Relaxed structures from a DFT study of an adlayer of CHC on Mo/N-terminated β-Mo2N(001)

They can include metastable forms and reference structures, such as a clean host or a free molecule. Learned potentials proposed many of the starting structures, and made any amorphous part.

A slab (26 C, 13 H, 72 Mo and 36 N atoms), relaxed in rev-vdW-DF2 with the first 72 atoms held:
147
Lattice="12.0037 0 0 -3.0009 9.0027 0 0 0 27.5" pbc="T T F"
Mo 1.511 1.5 6
Mo 7.512 1.5 6
Mo -1.49 4.501 6
Mo 4.511 4.501 6
Mo 1.51 7.502 6
Mo 7.512 7.502 6
N 0.01 0 6.094
N 6.012 0 6.094
N 3.011 3.001 6.094
N 9.013 3.001 6.094
N 0.01 6.002 6.094
N 6.012 6.002 6.094
Mo 4.511 1.5 6.189
Mo 10.513 1.5 6.189
Mo 1.511 4.501 6.189
Mo 7.512 4.501 6.189
Mo -1.49 7.502 6.189
Mo 4.511 7.502 6.189
Mo 3.011 0 7.997
Mo 9.013 0 7.997
Mo 0.01 3.001 7.997
Mo 6.012 3.001 7.997
Mo 3.011 6.002 7.997
Mo 9.013 6.002 7.997
N 1.511 1.5 8.091
N 7.512 1.5 8.091
N -1.49 4.501 8.091
N 4.511 4.501 8.091
N 1.51 7.502 8.091
N 7.512 7.502 8.091
Mo 0.01 0 8.185
Mo 6.012 0 8.185
Mo 3.011 3.001 8.185
Mo 9.013 3.001 8.185
Mo 0.01 6.002 8.185
Mo 6.012 6.002 8.185
Mo 4.511 1.5 9.993
Mo 10.513 1.5 9.993
Mo 1.511 4.501 9.993
Mo 7.512 4.501 9.993
Mo -1.49 7.502 9.993
Mo 4.511 7.502 9.993
N 3.011 0 10.088
N 9.013 0 10.088
N 0.01 3.001 10.088
N 6.012 3.001 10.088
N 3.011 6.002 10.088
N 9.013 6.002 10.088
Mo 1.511 1.5 10.182
Mo 7.512 1.5 10.182
Mo -1.49 4.501 10.182
Mo 4.511 4.501 10.182
Mo 1.51 7.502 10.182
Mo 7.512 7.502 10.182
Mo 0.01 0 11.99
Mo 6.012 0 11.99
Mo 3.011 3.001 11.99
Mo 9.013 3.001 11.99
Mo 0.01 6.002 11.99
Mo 6.012 6.002 11.99
N 4.511 1.5 12.084
N 10.513 1.5 12.084
N 1.511 4.501 12.084
N 7.512 4.501 12.084
N -1.49 7.502 12.084
N 4.511 7.502 12.084
Mo 3.011 0 12.178
Mo 9.013 0 12.178
Mo 0.01 3.001 12.178
Mo 6.012 3.001 12.178
Mo 3.011 6.002 12.178
Mo 9.013 6.002 12.178
Mo 7.555 1.477 13.862
Mo -1.503 4.53 13.948
Mo 1.53 7.473 13.949
N 3.024 3.009 14.034
Mo 4.549 4.499 13.988
Mo 7.497 7.486 13.967
N -2.96 8.986 14.009
Mo 1.479 1.555 14.082
N 9.02 3.019 14.075
N 0.016 6.001 14.112
N 5.999 5.998 14.085
N 3.013 9 14.059
Mo 4.482 1.428 14.237
Mo 10.508 1.536 14.174
Mo 1.458 4.534 14.24
Mo 7.521 4.522 14.225
Mo -1.481 7.429 14.194
Mo 4.536 7.482 14.21
N 7.518 1.444 15.891
Mo 6.061 2.929 15.938
Mo 0.042 0.106 16.039
Mo 9.119 0.051 15.953
N 10.418 4.281 15.982
N 4.559 4.467 16.037
N 1.504 7.538 15.998
N 7.458 7.59 16.015
N 1.5 1.568 16.132
Mo 2.877 3.156 16.122
Mo 8.651 6.094 16.18
Mo 5.958 0.165 16.262
Mo 3.051 5.899 16.34
C 4.574 7.503 16.279
C -1.564 7.354 16.394
Mo 9.175 2.624 16.505
C 7.677 4.285 16.515
C 1.21 4.625 16.517
Mo -0.157 2.846 16.616
Mo -0.008 8.98 16.569
C 4.497 1.587 16.732
C 10.632 1.079 17.225
C -1.412 4.728 17.322
Mo 0.006 6.323 17.317
Mo 5.9 5.206 17.38
C 2.021 7.538 17.376
C 7.167 3.537 17.646
C 2.152 4.581 17.625
C 4.756 6.953 17.557
C -1.679 8.191 17.604
C 3.59 1.918 17.712
C 9.465 0.931 17.903
C 10.212 3.614 18.073
C 7.956 6.285 18.136
C 0.936 7.944 18.231
C 6.385 0.57 18.291
H 4.544 7.514 18.472
C 0.471 2.374 18.556
H 7.568 3.137 18.578
H -2.007 7.916 18.607
H 1.981 4.378 18.683
H 3.738 2.015 18.788
H 9.136 0.761 18.927
H 10.29 3.538 19.156
C 5.135 4.6 19.159
C 7.286 6.316 19.179
C -0.242 5.928 19.309
H 1.066 8.228 19.272
C 6.513 0.783 19.492
C 0.811 2.053 19.687
C 4.621 4.232 20.214
H 6.914 6.405 20.182
H 6.639 0.992 20.536
C -0.389 5.703 20.507
H 1.135 1.779 20.671
H 4.146 3.91 21.119
H -0.513 5.487 21.549

A slab (26 C, 13 H, 72 Mo and 36 N atoms), relaxed in rev-vdW-DF2 with the first 72 atoms held:
147
Lattice="12.0037 0 0 -3.0009 9.0027 0 0 0 27.5" pbc="T T F"
Mo 1.511 1.5 6
Mo 7.512 1.5 6
Mo -1.49 4.501 6
Mo 4.511 4.501 6
Mo 1.51 7.502 6
Mo 7.512 7.502 6
N 0.01 0 6.094
N 6.012 0 6.094
N 3.011 3.001 6.094
N 9.013 3.001 6.094
N 0.01 6.002 6.094
N 6.012 6.002 6.094
Mo 4.511 1.5 6.189
Mo 10.513 1.5 6.189
Mo 1.511 4.501 6.189
Mo 7.512 4.501 6.189
Mo -1.49 7.502 6.189
Mo 4.511 7.502 6.189
Mo 3.011 0 7.997
Mo 9.013 0 7.997
Mo 0.01 3.001 7.997
Mo 6.012 3.001 7.997
Mo 3.011 6.002 7.997
Mo 9.013 6.002 7.997
N 1.511 1.5 8.091
N 7.512 1.5 8.091
N -1.49 4.501 8.091
N 4.511 4.501 8.091
N 1.51 7.502 8.091
N 7.512 7.502 8.091
Mo 0.01 0 8.185
Mo 6.012 0 8.185
Mo 3.011 3.001 8.185
Mo 9.013 3.001 8.185
Mo 0.01 6.002 8.185
Mo 6.012 6.002 8.185
Mo 4.511 1.5 9.993
Mo 10.513 1.5 9.993
Mo 1.511 4.501 9.993
Mo 7.512 4.501 9.993
Mo -1.49 7.502 9.993
Mo 4.511 7.502 9.993
N 3.011 0 10.088
N 9.013 0 10.088
N 0.01 3.001 10.088
N 6.012 3.001 10.088
N 3.011 6.002 10.088
N 9.013 6.002 10.088
Mo 1.511 1.5 10.182
Mo 7.512 1.5 10.182
Mo -1.49 4.501 10.182
Mo 4.511 4.501 10.182
Mo 1.51 7.502 10.182
Mo 7.512 7.502 10.182
Mo 0.01 0 11.99
Mo 6.012 0 11.99
Mo 3.011 3.001 11.99
Mo 9.013 3.001 11.99
Mo 0.01 6.002 11.99
Mo 6.012 6.002 11.99
N 4.511 1.5 12.084
N 10.513 1.5 12.084
N 1.511 4.501 12.084
N 7.512 4.501 12.084
N -1.49 7.502 12.084
N 4.511 7.502 12.084
Mo 3.011 0 12.178
Mo 9.013 0 12.178
Mo 0.01 3.001 12.178
Mo 6.012 3.001 12.178
Mo 3.011 6.002 12.178
Mo 9.013 6.002 12.178
Mo 7.493 1.534 13.91
Mo 1.565 7.496 13.884
N 0.018 0.018 13.982
Mo 1.496 1.592 13.985
N 2.995 3.057 14.014
Mo 4.556 4.514 13.969
N 6.02 0.005 14.11
Mo 4.55 1.461 14.143
N 8.997 3.026 14.059
N 0.032 6.048 14.096
N 6.015 6.039 14.105
Mo 10.497 1.509 14.233
Mo 10.467 4.522 14.151
Mo 7.493 4.589 14.182
Mo 4.582 7.532 14.153
Mo 7.527 7.564 14.152
Mo 1.494 4.586 14.308
Mo -1.465 7.471 14.266
Mo 5.928 2.949 15.934
N 1.558 7.738 15.93
Mo 0.402 0.127 16.031
N 7.464 1.523 16.038
N 1.614 1.701 16.03
N 4.68 4.613 16.022
Mo 3.15 3.053 16.11
Mo 5.767 8.981 16.056
Mo -0.068 2.898 16.223
Mo 3.088 5.817 16.212
Mo 8.824 6.036 16.224
N 7.629 7.738 16.238
Mo 9.192 2.82 16.288
N 10.353 4.411 16.317
Mo -0.273 5.759 16.309
C 10.553 1.192 16.414
C 7.48 4.395 16.45
C 4.399 7.433 16.458
Mo 3.124 0.198 16.581
Mo 5.883 0.217 16.585
C 1.381 4.476 16.582
C -1.339 7.455 16.687
C 7.6 8.9 17.149
C 4.629 1.841 17.222
Mo 5.958 5.864 17.219
C 1.814 7.215 17.232
C 6.728 3.912 17.591
C 2.393 4.392 17.566
C 5.192 7.763 17.668
C -1.517 8.445 17.686
C 3.498 1.852 17.959
C 1.349 8.214 18.07
C 8.237 6.197 18.195
H 7.644 8.752 18.227
C 0.185 2.538 18.251
C 9.18 2.573 18.325
C -0.367 5.692 18.391
H 7.094 3.54 18.546
C 6.27 0.694 18.578
H 2.251 4.372 18.646
H 4.792 8.086 18.632
H -1.73 8.272 18.744
C 4.963 5.33 18.93
H 3.19 2.101 18.97
C 7.408 6.343 19.119
H 1.385 8.201 19.156
C 0.423 2.249 19.419
C 9.229 2.422 19.541
C -0.455 5.711 19.612
C 6.452 1.026 19.742
C 4.436 5.041 20.002
H 7.002 6.459 20.108
H 0.59 2.038 20.457
H 9.283 2.315 20.605
H -0.527 5.679 20.68
H 6.641 1.33 20.752
H 3.93 4.788 20.912

A slab (26 C, 13 H, 72 Mo and 36 N atoms), relaxed in rev-vdW-DF2 with the first 72 atoms held:
147
Lattice="12.0037 0 0 -3.0009 9.0027 0 0 0 27.5" pbc="T T F"
Mo 1.511 1.5 6
Mo 7.512 1.5 6
Mo -1.49 4.501 6
Mo 4.511 4.501 6
Mo 1.51 7.502 6
Mo 7.512 7.502 6
N 0.01 0 6.094
N 6.012 0 6.094
N 3.011 3.001 6.094
N 9.013 3.001 6.094
N 0.01 6.002 6.094
N 6.012 6.002 6.094
Mo 4.511 1.5 6.189
Mo 10.513 1.5 6.189
Mo 1.511 4.501 6.189
Mo 7.512 4.501 6.189
Mo -1.49 7.502 6.189
Mo 4.511 7.502 6.189
Mo 3.011 0 7.997
Mo 9.013 0 7.997
Mo 0.01 3.001 7.997
Mo 6.012 3.001 7.997
Mo 3.011 6.002 7.997
Mo 9.013 6.002 7.997
N 1.511 1.5 8.091
N 7.512 1.5 8.091
N -1.49 4.501 8.091
N 4.511 4.501 8.091
N 1.51 7.502 8.091
N 7.512 7.502 8.091
Mo 0.01 0 8.185
Mo 6.012 0 8.185
Mo 3.011 3.001 8.185
Mo 9.013 3.001 8.185
Mo 0.01 6.002 8.185
Mo 6.012 6.002 8.185
Mo 4.511 1.5 9.993
Mo 10.513 1.5 9.993
Mo 1.511 4.501 9.993
Mo 7.512 4.501 9.993
Mo -1.49 7.502 9.993
Mo 4.511 7.502 9.993
N 3.011 0 10.088
N 9.013 0 10.088
N 0.01 3.001 10.088
N 6.012 3.001 10.088
N 3.011 6.002 10.088
N 9.013 6.002 10.088
Mo 1.511 1.5 10.182
Mo 7.512 1.5 10.182
Mo -1.49 4.501 10.182
Mo 4.511 4.501 10.182
Mo 1.51 7.502 10.182
Mo 7.512 7.502 10.182
Mo 0.01 0 11.99
Mo 6.012 0 11.99
Mo 3.011 3.001 11.99
Mo 9.013 3.001 11.99
Mo 0.01 6.002 11.99
Mo 6.012 6.002 11.99
N 4.511 1.5 12.084
N 10.513 1.5 12.084
N 1.511 4.501 12.084
N 7.512 4.501 12.084
N -1.49 7.502 12.084
N 4.511 7.502 12.084
Mo 3.011 0 12.178
Mo 9.013 0 12.178
Mo 0.01 3.001 12.178
Mo 6.012 3.001 12.178
Mo 3.011 6.002 12.178
Mo 9.013 6.002 12.178
Mo 7.521 1.486 13.918
Mo -1.501 4.538 13.932
Mo 4.543 4.512 13.923
Mo 1.539 7.496 13.912
Mo 7.519 7.473 13.882
Mo 1.474 1.55 13.996
N -2.973 8.977 14.007
N 6.007 0.011 14.089
Mo 10.54 1.533 14.133
N 3.006 3.015 14.066
N 9.004 3.02 14.108
N 0.029 6.002 14.122
N 6.023 5.986 14.054
Mo 4.545 7.487 14.135
Mo -1.442 7.464 14.171
Mo 4.541 1.526 14.253
Mo 1.528 4.588 14.264
Mo 7.531 4.508 14.382
N 4.595 4.602 15.927
N 7.549 7.589 15.908
Mo 0.081 0.154 16.042
N 7.455 1.468 15.958
N 1.509 1.645 16.025
N 10.458 4.28 15.953
N 1.563 7.663 15.96
Mo 6.105 8.999 16.016
Mo 3.034 3.145 16.183
Mo 3.023 5.91 16.212
Mo 8.786 6.083 16.163
C 4.533 7.504 16.278
Mo 5.907 0.268 16.388
C -1.493 7.418 16.395
Mo 9.179 2.65 16.457
Mo 5.908 3.116 16.464
C 7.713 4.33 16.545
Mo -0.013 9.001 16.496
Mo -0.108 2.876 16.593
C 1.255 4.644 16.556
Mo 6.135 6.064 16.925
C 4.447 1.609 16.991
C 10.695 1.111 17.2
C -1.417 4.729 17.307
Mo 0.01 6.287 17.289
C 2.031 7.477 17.341
C 5.118 7.739 17.546
C 7.671 3.418 17.646
C 2.3 4.558 17.586
C -1.695 8.309 17.567
C 3.324 1.695 17.783
C 9.521 1.029 17.873
C 10.217 3.604 18.037
C 8.117 6.389 18.076
C 5.374 4.733 18.238
C 0.923 7.9 18.176
C 6.26 0.63 18.45
H 4.689 8.063 18.49
C 0.474 2.455 18.562
H -1.899 8.026 18.601
C 5.195 3.604 18.745
H 7.706 3.699 18.699
H 2.14 4.5 18.665
H 9.188 0.895 18.898
H 3.152 1.793 18.851
C 7.153 6.576 18.869
H 10.261 3.516 19.119
H 1.043 8.203 19.214
C -0.282 5.929 19.278
H 5.028 2.803 19.442
C 6.42 0.77 19.659
C 0.732 2.197 19.731
H 6.722 6.824 19.826
C -0.463 5.735 20.477
H 6.592 0.893 20.71
H 0.987 1.986 20.751
H -0.615 5.554 21.521

A slab (28 C, 14 H, 72 Mo and 36 N atoms), relaxed in rev-vdW-DF2 with the first 72 atoms held:
150
Lattice="12.0037 0 0 -3.0009 9.0027 0 0 0 27.5" pbc="T T F"
Mo 1.511 1.5 6
Mo 7.512 1.5 6
Mo -1.49 4.501 6
Mo 4.511 4.501 6
Mo 1.51 7.502 6
Mo 7.512 7.502 6
N 0.01 0 6.094
N 6.012 0 6.094
N 3.011 3.001 6.094
N 9.013 3.001 6.094
N 0.01 6.002 6.094
N 6.012 6.002 6.094
Mo 4.511 1.5 6.189
Mo 10.513 1.5 6.189
Mo 1.511 4.501 6.189
Mo 7.512 4.501 6.189
Mo -1.49 7.502 6.189
Mo 4.511 7.502 6.189
Mo 3.011 0 7.997
Mo 9.013 0 7.997
Mo 0.01 3.001 7.997
Mo 6.012 3.001 7.997
Mo 3.011 6.002 7.997
Mo 9.013 6.002 7.997
N 1.511 1.5 8.091
N 7.512 1.5 8.091
N -1.49 4.501 8.091
N 4.511 4.501 8.091
N 1.51 7.502 8.091
N 7.512 7.502 8.091
Mo 0.01 0 8.185
Mo 6.012 0 8.185
Mo 3.011 3.001 8.185
Mo 9.013 3.001 8.185
Mo 0.01 6.002 8.185
Mo 6.012 6.002 8.185
Mo 4.511 1.5 9.993
Mo 10.513 1.5 9.993
Mo 1.511 4.501 9.993
Mo 7.512 4.501 9.993
Mo -1.49 7.502 9.993
Mo 4.511 7.502 9.993
N 3.011 0 10.088
N 9.013 0 10.088
N 0.01 3.001 10.088
N 6.012 3.001 10.088
N 3.011 6.002 10.088
N 9.013 6.002 10.088
Mo 1.511 1.5 10.182
Mo 7.512 1.5 10.182
Mo -1.49 4.501 10.182
Mo 4.511 4.501 10.182
Mo 1.51 7.502 10.182
Mo 7.512 7.502 10.182
Mo 0.01 0 11.99
Mo 6.012 0 11.99
Mo 3.011 3.001 11.99
Mo 9.013 3.001 11.99
Mo 0.01 6.002 11.99
Mo 6.012 6.002 11.99
N 4.511 1.5 12.084
N 10.513 1.5 12.084
N 1.511 4.501 12.084
N 7.512 4.501 12.084
N -1.49 7.502 12.084
N 4.511 7.502 12.084
Mo 3.011 0 12.178
Mo 9.013 0 12.178
Mo 0.01 3.001 12.178
Mo 6.012 3.001 12.178
Mo 3.011 6.002 12.178
Mo 9.013 6.002 12.178
Mo 10.494 4.483 13.909
Mo 1.479 7.556 13.873
N -0.005 6.04 14.045
N 5.991 6.042 13.968
Mo 7.513 7.54 13.968
N 0.031 0.026 14.057
N 6.019 0.038 14.065
Mo 1.481 1.556 14.149
Mo 7.478 1.577 14.144
N 3.023 3.011 14.143
N 9.02 2.989 14.101
Mo 10.527 1.487 14.224
Mo 4.57 1.576 14.226
Mo 7.481 4.439 14.155
Mo 1.474 4.488 14.213
Mo 4.546 4.524 14.158
Mo -1.536 7.476 14.197
Mo 4.441 7.473 14.233
N 10.507 4.357 15.937
N 1.411 7.635 15.919
Mo 2.711 6.074 15.951
N 7.583 7.613 15.992
Mo 0.062 2.976 16.139
Mo 9.091 5.893 16.083
Mo 6.392 5.964 16.067
Mo 6.214 3.054 16.22
Mo -0.024 5.921 16.169
Mo 3.246 8.824 16.239
Mo -2.753 8.898 16.237
C 10.59 1.353 16.322
C 4.723 1.489 16.309
N 4.534 4.541 16.287
Mo 2.921 2.804 16.394
Mo 8.995 2.885 16.407
C 4.559 7.066 16.39
Mo 5.892 8.848 16.505
Mo -0.058 8.954 16.492
C 1.535 4.42 16.646
C -1.479 7.372 16.89
C 7.597 4.455 17.023
N 1.348 1.531 17.146
C 4.507 5.742 17.133
N 7.371 1.419 17.153
C 9.949 1.292 17.547
C 4.042 1.373 17.514
C 1.474 5.512 17.563
C 7.629 5.614 17.741
C -1.499 6.233 17.683
C 6.814 1.972 18.213
C 0.75 2.113 18.178
H 4.468 5.64 18.22
C 2.973 8.377 18.244
C 8.942 8.63 18.294
C 3.056 3.318 18.432
C 9.137 3.314 18.45
C 5.916 8.201 18.447
H 4.409 1.392 18.527
C 0.02 3.074 18.511
C -0.012 8.508 18.491
H 10.33 1.311 18.556
C 6.14 2.952 18.611
H 1.562 5.513 18.649
H 7.801 5.956 18.758
H -1.581 6.129 18.762
H -0.472 3.724 19.206
H 5.665 3.544 19.37
C 2.908 8.141 19.446
C 8.885 8.508 19.512
C 3.158 3.627 19.615
C 5.841 7.862 19.625
C 9.146 3.537 19.658
C -0.125 8.357 19.704
H 2.807 7.952 20.495
H 8.776 8.434 20.575
H 9.148 3.726 20.713
H 3.207 3.901 20.65
H 5.801 7.563 20.653
H -0.198 8.197 20.761

A slab (28 C, 14 H, 72 Mo and 36 N atoms), relaxed in rev-vdW-DF2 with the first 72 atoms held:
150
Lattice="12.0037 0 0 -3.0009 9.0027 0 0 0 27.5" pbc="T T F"
Mo 1.511 1.5 6
Mo 7.512 1.5 6
Mo -1.49 4.501 6
Mo 4.511 4.501 6
Mo 1.51 7.502 6
Mo 7.512 7.502 6
N 0.01 0 6.094
N 6.012 0 6.094
N 3.011 3.001 6.094
N 9.013 3.001 6.094
N 0.01 6.002 6.094
N 6.012 6.002 6.094
Mo 4.511 1.5 6.189
Mo 10.513 1.5 6.189
Mo 1.511 4.501 6.189
Mo 7.512 4.501 6.189
Mo -1.49 7.502 6.189
Mo 4.511 7.502 6.189
Mo 3.011 0 7.997
Mo 9.013 0 7.997
Mo 0.01 3.001 7.997
Mo 6.012 3.001 7.997
Mo 3.011 6.002 7.997
Mo 9.013 6.002 7.997
N 1.511 1.5 8.091
N 7.512 1.5 8.091
N -1.49 4.501 8.091
N 4.511 4.501 8.091
N 1.51 7.502 8.091
N 7.512 7.502 8.091
Mo 0.01 0 8.185
Mo 6.012 0 8.185
Mo 3.011 3.001 8.185
Mo 9.013 3.001 8.185
Mo 0.01 6.002 8.185
Mo 6.012 6.002 8.185
Mo 4.511 1.5 9.993
Mo 10.513 1.5 9.993
Mo 1.511 4.501 9.993
Mo 7.512 4.501 9.993
Mo -1.49 7.502 9.993
Mo 4.511 7.502 9.993
N 3.011 0 10.088
N 9.013 0 10.088
N 0.01 3.001 10.088
N 6.012 3.001 10.088
N 3.011 6.002 10.088
N 9.013 6.002 10.088
Mo 1.511 1.5 10.182
Mo 7.512 1.5 10.182
Mo -1.49 4.501 10.182
Mo 4.511 4.501 10.182
Mo 1.51 7.502 10.182
Mo 7.512 7.502 10.182
Mo 0.01 0 11.99
Mo 6.012 0 11.99
Mo 3.011 3.001 11.99
Mo 9.013 3.001 11.99
Mo 0.01 6.002 11.99
Mo 6.012 6.002 11.99
N 4.511 1.5 12.084
N 10.513 1.5 12.084
N 1.511 4.501 12.084
N 7.512 4.501 12.084
N -1.49 7.502 12.084
N 4.511 7.502 12.084
Mo 3.011 0 12.178
Mo 9.013 0 12.178
Mo 0.01 3.001 12.178
Mo 6.012 3.001 12.178
Mo 3.011 6.002 12.178
Mo 9.013 6.002 12.178
Mo 1.494 7.553 13.908
Mo 7.496 7.554 13.908
N -0.028 6.042 13.96
N 5.973 6.042 13.96
N 0.021 0.038 14.07
N 6.022 0.038 14.07
Mo 1.464 1.578 14.148
Mo 7.465 1.579 14.148
N 3.019 2.997 14.132
N 9.021 2.997 14.132
Mo 1.467 4.418 14.148
Mo 7.469 4.418 14.148
Mo 4.548 1.548 14.233
Mo 10.55 1.548 14.233
Mo -1.465 4.513 14.19
Mo 4.537 4.513 14.19
Mo -1.571 7.449 14.237
Mo 4.431 7.45 14.238
N 1.496 7.64 15.927
N 7.498 7.64 15.927
Mo 0.262 5.961 16.047
Mo 2.79 5.962 15.967
Mo 6.264 5.96 16.047
Mo 8.792 5.962 15.967
Mo 0.125 3.026 16.235
Mo 6.127 3.026 16.234
C 4.636 1.411 16.325
C 10.638 1.412 16.325
Mo -2.735 8.838 16.254
Mo 3.266 8.838 16.254
N -1.506 4.57 16.381
N 4.497 4.57 16.381
Mo 2.956 2.882 16.459
Mo 8.957 2.882 16.459
C -1.469 7.107 16.468
C 4.533 7.107 16.468
Mo -0.108 8.865 16.518
Mo 5.894 8.866 16.518
C 1.52 4.431 16.998
C 7.522 4.43 16.999
N 1.366 1.473 17.154
N 7.368 1.472 17.154
C -1.507 5.782 17.245
C 4.495 5.782 17.245
C 3.982 1.292 17.544
C 9.984 1.292 17.543
C 1.539 5.599 17.708
C 7.54 5.599 17.708
C 0.781 1.99 18.224
C 6.783 1.99 18.224
H -1.537 5.678 18.33
H 4.464 5.679 18.33
C 8.986 8.449 18.274
C 2.984 8.451 18.275
C 3.077 3.307 18.505
C 9.079 3.308 18.505
C -0.076 8.252 18.47
C 5.928 8.252 18.47
H 4.362 1.307 18.554
H 10.364 1.307 18.554
C 0.074 2.952 18.609
C 6.076 2.952 18.609
H 1.638 5.953 18.731
H 7.641 5.952 18.732
H -0.421 3.535 19.362
H 5.581 3.534 19.362
C 2.907 8.273 19.485
C 8.91 8.272 19.485
C 3.142 3.587 19.699
C 9.145 3.587 19.698
C -0.16 7.94 19.655
C 5.845 7.94 19.655
H 2.797 8.146 20.543
H 8.801 8.146 20.543
H 3.167 3.823 20.744
H 9.168 3.821 20.744
H -0.211 7.663 20.689
H 5.793 7.664 20.689

A slab (72 Mo and 36 N atoms), relaxed in rev-vdW-DF2 with the first 72 atoms held:
108
Lattice="12.0037 0 0 -3.0009 9.0027 0 0 0 27.5" pbc="T T F"
Mo 1.511 1.5 6
Mo 7.512 1.5 6
Mo -1.49 4.501 6
Mo 4.511 4.501 6
Mo 1.51 7.502 6
Mo 7.512 7.502 6
N 0.01 0 6.094
N 6.012 0 6.094
N 3.011 3.001 6.094
N 9.013 3.001 6.094
N 0.01 6.002 6.094
N 6.012 6.002 6.094
Mo 4.511 1.5 6.189
Mo 10.513 1.5 6.189
Mo 1.511 4.501 6.189
Mo 7.512 4.501 6.189
Mo -1.49 7.502 6.189
Mo 4.511 7.502 6.189
Mo 3.011 0 7.997
Mo 9.013 0 7.997
Mo 0.01 3.001 7.997
Mo 6.012 3.001 7.997
Mo 3.011 6.002 7.997
Mo 9.013 6.002 7.997
N 1.511 1.5 8.091
N 7.512 1.5 8.091
N -1.49 4.501 8.091
N 4.511 4.501 8.091
N 1.51 7.502 8.091
N 7.512 7.502 8.091
Mo 0.01 0 8.185
Mo 6.012 0 8.185
Mo 3.011 3.001 8.185
Mo 9.013 3.001 8.185
Mo 0.01 6.002 8.185
Mo 6.012 6.002 8.185
Mo 4.511 1.5 9.993
Mo 10.513 1.5 9.993
Mo 1.511 4.501 9.993
Mo 7.512 4.501 9.993
Mo -1.49 7.502 9.993
Mo 4.511 7.502 9.993
N 3.011 0 10.088
N 9.013 0 10.088
N 0.01 3.001 10.088
N 6.012 3.001 10.088
N 3.011 6.002 10.088
N 9.013 6.002 10.088
Mo 1.511 1.5 10.182
Mo 7.512 1.5 10.182
Mo -1.49 4.501 10.182
Mo 4.511 4.501 10.182
Mo 1.51 7.502 10.182
Mo 7.512 7.502 10.182
Mo 0.01 0 11.99
Mo 6.012 0 11.99
Mo 3.011 3.001 11.99
Mo 9.013 3.001 11.99
Mo 0.01 6.002 11.99
Mo 6.012 6.002 11.99
N 4.511 1.5 12.084
N 10.513 1.5 12.084
N 1.511 4.501 12.084
N 7.512 4.501 12.084
N -1.49 7.502 12.084
N 4.511 7.502 12.084
Mo 3.011 0 12.178
Mo 9.013 0 12.178
Mo 0.01 3.001 12.178
Mo 6.012 3.001 12.178
Mo 3.011 6.002 12.178
Mo 9.013 6.002 12.178
N 0.01 -0.001 14.062
N 6.012 0 14.062
N 3.01 3 14.062
N 9.013 3.001 14.062
N 0.01 6.002 14.062
N 6.011 6 14.062
Mo 1.509 1.5 14.163
Mo 7.511 1.501 14.161
Mo -1.491 4.501 14.163
Mo 4.511 4.5 14.163
Mo 1.508 7.504 14.162
Mo 7.513 7.501 14.159
Mo 4.513 1.5 14.265
Mo 10.515 1.502 14.266
Mo 1.508 4.498 14.265
Mo 7.511 4.5 14.266
Mo -1.491 7.501 14.266
Mo 4.512 7.502 14.263
Mo 3.013 0 15.981
Mo 9.015 0 15.98
Mo 0.011 3.001 15.984
Mo 6.012 3 15.983
Mo 3.009 6 15.979
Mo 9.011 6.002 15.982
Mo 0.01 0.001 16.06
Mo 3.012 2.999 16.06
Mo 9.013 3 16.06
Mo 0.01 6 16.06
Mo 6.009 6.001 16.06
Mo 3.012 8.998 16.06
N 1.511 1.5 16.328
N 7.512 1.498 16.324
N -1.491 4.501 16.327
N 4.51 4.5 16.327
N 1.509 7.501 16.326
N 7.512 7.502 16.322
